Relaxed structures: Pnma TaVO5(101) on P42/mnm SnO2(101)

1 cell of TaVO5(101) on 3 of SnO2(101), with [010] along [10-1]; the film is strained by +3.5% and +3.5% in the plane and −3.3% along its normal. The learned potential PET-MAD placed the film on the substrate, for up to three pairs of terminations. DFT then relaxed up to 6 Å on each side of the interface, with the rest of the substrate held and the rest of the film rigid, and the same atoms of each slab alone.

The interface (144 O, 42 Sn, 12 Ta and 12 V atoms), relaxed in r2SCAN+rVV10:
210
Lattice="0 5.7317 0 -14.2559 0 0 0 0 50.4" pbc="T T F"
O -13.379 0.989 7.322
O -8.627 0.989 7.322
O -3.876 0.989 7.322
O -12.761 3.851 7.32
O -8.009 3.851 7.32
O -3.257 3.851 7.32
Sn -12.061 2.227 8.194
Sn -7.309 2.227 8.194
Sn -2.557 2.227 8.194
Sn -14.074 5.092 8.195
Sn -9.322 5.092 8.195
Sn -4.57 5.092 8.195
O -10.97 0.513 8.892
O -6.218 0.513 8.892
O -1.466 0.513 8.892
O -10.415 3.379 8.895
O -5.663 3.379 8.895
O -0.911 3.379 8.895
O -12.801 2.027 10.075
O -8.049 2.027 10.075
O -3.297 2.027 10.075
O -13.335 4.892 10.077
O -8.584 4.892 10.077
O -3.832 4.892 10.077
Sn -11.848 0.357 10.801
Sn -7.097 0.357 10.801
Sn -2.345 0.357 10.801
Sn -9.536 3.222 10.802
Sn -4.784 3.222 10.802
Sn -0.032 3.222 10.802
O -10.431 1.568 11.622
O -5.679 1.568 11.622
O -0.927 1.568 11.622
O -10.956 4.433 11.62
O -6.204 4.433 11.62
O -1.452 4.433 11.62
O -12.803 0.232 12.65
O -8.052 0.232 12.65
O -3.299 0.232 12.65
O -13.332 3.098 12.65
O -8.58 3.098 12.65
O -3.828 3.098 12.65
Sn -9.504 1.436 13.462
Sn -4.752 1.436 13.462
Sn 0 1.436 13.462
Sn -11.88 4.302 13.462
Sn -7.128 4.302 13.462
Sn -2.376 4.302 13.462
O -10.956 2.64 14.274
O -6.204 2.64 14.274
O -1.452 2.64 14.274
O -10.427 5.506 14.274
O -5.676 5.506 14.274
O -0.923 5.506 14.274
O -13.332 1.306 15.307
O -8.58 1.306 15.307
O -3.828 1.306 15.307
O -12.803 4.172 15.307
O -8.052 4.172 15.307
O -3.299 4.172 15.307
Sn -11.88 2.51 16.119
Sn -7.128 2.51 16.119
Sn -2.376 2.51 16.119
Sn -9.504 5.376 16.119
Sn -4.752 5.376 16.119
Sn 0 5.376 16.119
O -10.956 0.848 16.931
O -6.204 0.848 16.931
O -1.452 0.848 16.931
O -10.427 3.714 16.931
O -5.676 3.714 16.931
O -0.923 3.714 16.931
O -12.803 2.38 17.964
O -8.052 2.38 17.964
O -3.299 2.38 17.964
O -13.332 5.246 17.964
O -8.58 5.246 17.964
O -3.828 5.246 17.964
Sn -11.88 0.718 18.776
Sn -7.128 0.718 18.776
Sn -2.376 0.718 18.776
Sn -9.504 3.584 18.776
Sn -4.752 3.584 18.776
Sn 0 3.584 18.776
O -10.427 1.922 19.588
O -5.676 1.922 19.588
O -0.923 1.922 19.588
O -10.956 4.788 19.588
O -6.204 4.788 19.588
O -1.452 4.788 19.588
O -12.825 0.539 20.626
O -8.072 0.602 20.596
O -3.326 0.578 20.601
O -13.292 3.417 20.592
O -3.805 3.418 20.595
O -8.575 3.458 20.594
Sn -14.21 1.786 21.425
Sn -4.757 1.801 21.445
Sn -11.879 4.611 21.446
Sn -7.152 4.705 21.407
Sn -2.413 4.653 21.39
Sn -9.488 1.827 21.46
O -10.499 0.161 22.214
O -5.665 0.155 22.236
O -1.018 0.184 22.217
O -6.177 3.076 22.203
O -1.35 3.064 22.219
O -10.919 3.029 22.354
O -8.268 4.48 23.144
O -8.491 1.625 23.234
O -3.331 4.415 23.217
O -13.405 1.618 23.332
O -3.702 1.624 23.263
O -12.889 4.381 23.276
Sn -2.234 2.83 24.013
Sn -7.128 3.035 24.018
Sn -0.144 5.598 24.006
Sn -4.688 5.647 24.077
Sn -9.655 5.708 24.062
Sn -11.89 2.76 24.215
O -5.977 1.379 24.741
O -10.842 1.252 24.901
O -5.867 4.292 24.893
O -1.246 4.252 25.03
O -1.394 1.305 25.083
O -10.711 4.088 25.387
O -13.121 5.702 25.519
O -8.377 5.538 25.581
O -3.709 0.249 25.816
O -7.989 2.478 25.837
V -7.226 0.979 25.933
O -12.467 2.562 26.416
Ta -2.211 0.543 26.84
V -12.958 0.852 26.895
Ta -10.939 3.734 27.366
O -0.289 0.773 27.534
O -6.971 0.68 27.57
O -11.914 5.541 27.72
O -9.886 2.104 27.839
O -2.764 1.991 27.872
O -2.49 4.742 27.935
O -9.505 4.906 27.94
Ta -8.694 0.798 28.585
O -12.111 3.319 28.926
O -7.546 2.433 29.176
Ta -2.814 3.408 29.252
O -4.735 3.532 29.33
O -0.705 3.316 29.396
O -7.248 5.111 29.572
V -6.522 3.636 29.762
V -13.429 3.376 30.104
O -9.483 0.668 30.306
O -2.705 1.948 30.688
O -2.618 4.842 30.673
O -13.272 1.964 31.064
O -13.35 4.8 31.069
O -6.623 3.338 31.434
V -2.518 0.526 31.616
V -9.498 0.528 32.025
O -11.233 0.517 32.41
O -1.009 0.531 32.403
Ta -13.197 0.523 32.51
O -8.668 4.873 32.55
O -8.751 1.926 32.595
O -3.868 0.509 32.723
Ta -7.347 3.39 33.251
O -13.294 1.954 33.776
O -6.17 1.955 33.775
O -13.307 4.817 33.771
O -6.168 4.819 33.774
Ta -4.991 0.523 34.3
O -8.476 3.392 34.822
O -3.595 1.982 34.949
Ta -13.399 3.386 35.041
O -3.671 4.769 35.002
O -11.332 3.386 35.149
O -1.11 3.384 35.141
V -2.843 3.38 35.525
V -9.822 3.383 35.935
O -5.717 0.57 36.115
O -13.328 1.948 36.492
O -13.241 4.842 36.477
O -9.639 1.964 36.868
O -9.717 4.8 36.873
O -2.929 3.425 37.238
V -13.11 0.527 37.378
V -5.758 0.638 37.873
O -7.632 0.463 38.001
O -11.633 0.535 38.144
Ta -9.449 0.5 38.173
O -4.914 2.053 38.187
O -0.293 0.503 38.434
O -4.913 5.037 38.361
Ta -3.657 3.425 39.157
O -9.768 1.907 39.514
O -9.67 4.887 39.59
O -2.508 1.97 39.733
O -2.504 4.89 39.773
Ta -1.186 0.552 40.027
O -6.547 1.267 40.127
O -4.952 3.38 40.499
Ta -9.86 3.367 40.6
O -0.086 1.972 40.909
O -0.072 4.909 40.941
V -6.437 2.498 41.214
O -11.639 3.393 41.282
O -8.265 3.208 41.499
V -13.514 3.425 41.516
O -6.021 1.85 42.604
O -13.696 3.409 43.07

The strained slab of Pnma TaVO5(101) alone (60 O, 12 Ta and 12 V atoms), relaxed in r2SCAN+rVV10:
84
Lattice="0 5.7317 0 -14.2559 0 0 0 0 32" pbc="T T F"
O -12.931 0.51 6.719
O -6.405 2.248 7.382
V -13.161 0.51 8.267
O -4.212 0.773 8.373
O -0.766 0.536 8.487
V -5.971 1.528 8.718
O -12.358 1.968 8.88
O -12.36 4.762 8.876
Ta -2.553 0.554 9.172
O -7.416 0.57 9.317
Ta -11.21 3.381 9.718
O -5.898 2.688 9.909
O -9.904 1.921 10.014
O -9.872 4.753 9.993
O -2.725 4.743 10.158
O -2.598 1.985 10.289
Ta -8.767 0.509 10.637
O -12.041 3.407 11.342
O -7.438 4.624 11.42
O -7.575 1.896 11.624
Ta -2.903 3.42 11.61
O -0.691 3.385 11.611
O -4.697 3.478 11.846
V -6.611 3.264 11.867
V -13.482 3.389 12.396
O -9.483 0.458 12.526
O -2.7 1.954 12.913
O -2.613 4.849 12.898
O -13.267 1.97 13.289
O -13.345 4.807 13.294
O -6.618 3.344 13.659
V -2.513 0.532 13.841
V -9.493 0.534 14.25
O -11.228 0.523 14.635
O -1.004 0.537 14.628
Ta -13.192 0.529 14.735
O -8.746 1.932 14.821
O -8.662 4.879 14.775
O -3.863 0.516 14.948
Ta -7.341 3.396 15.476
O -13.289 1.96 16.001
O -6.165 1.961 16
O -13.302 4.823 15.996
O -6.163 4.825 15.999
Ta -4.986 0.529 16.525
O -8.471 3.399 17.047
O -3.59 1.988 17.174
O -3.666 4.775 17.227
Ta -13.394 3.392 17.266
O -11.327 3.392 17.374
O -1.105 3.39 17.366
V -2.838 3.386 17.75
V -9.817 3.389 18.16
O -5.712 0.576 18.34
O -13.322 1.954 18.717
O -13.236 4.849 18.702
O -9.634 1.97 19.093
O -9.712 4.807 19.098
O -2.924 3.431 19.463
V -13.104 0.533 19.603
V -5.753 0.644 20.099
O -7.627 0.469 20.226
O -11.628 0.541 20.369
Ta -9.444 0.506 20.399
O -4.909 2.059 20.412
O -4.908 5.043 20.586
O -0.288 0.509 20.659
Ta -3.652 3.431 21.383
O -9.763 1.913 21.739
O -9.665 4.893 21.815
O -2.503 1.976 21.958
O -2.499 4.896 21.998
Ta -1.181 0.559 22.252
O -6.542 1.273 22.352
O -4.947 3.386 22.724
Ta -9.855 3.373 22.826
O -0.081 1.978 23.135
O -0.067 4.916 23.166
V -6.432 2.504 23.439
O -11.634 3.399 23.508
O -8.26 3.214 23.725
V -13.509 3.432 23.741
O -6.015 1.856 24.829
O -13.691 3.416 25.296
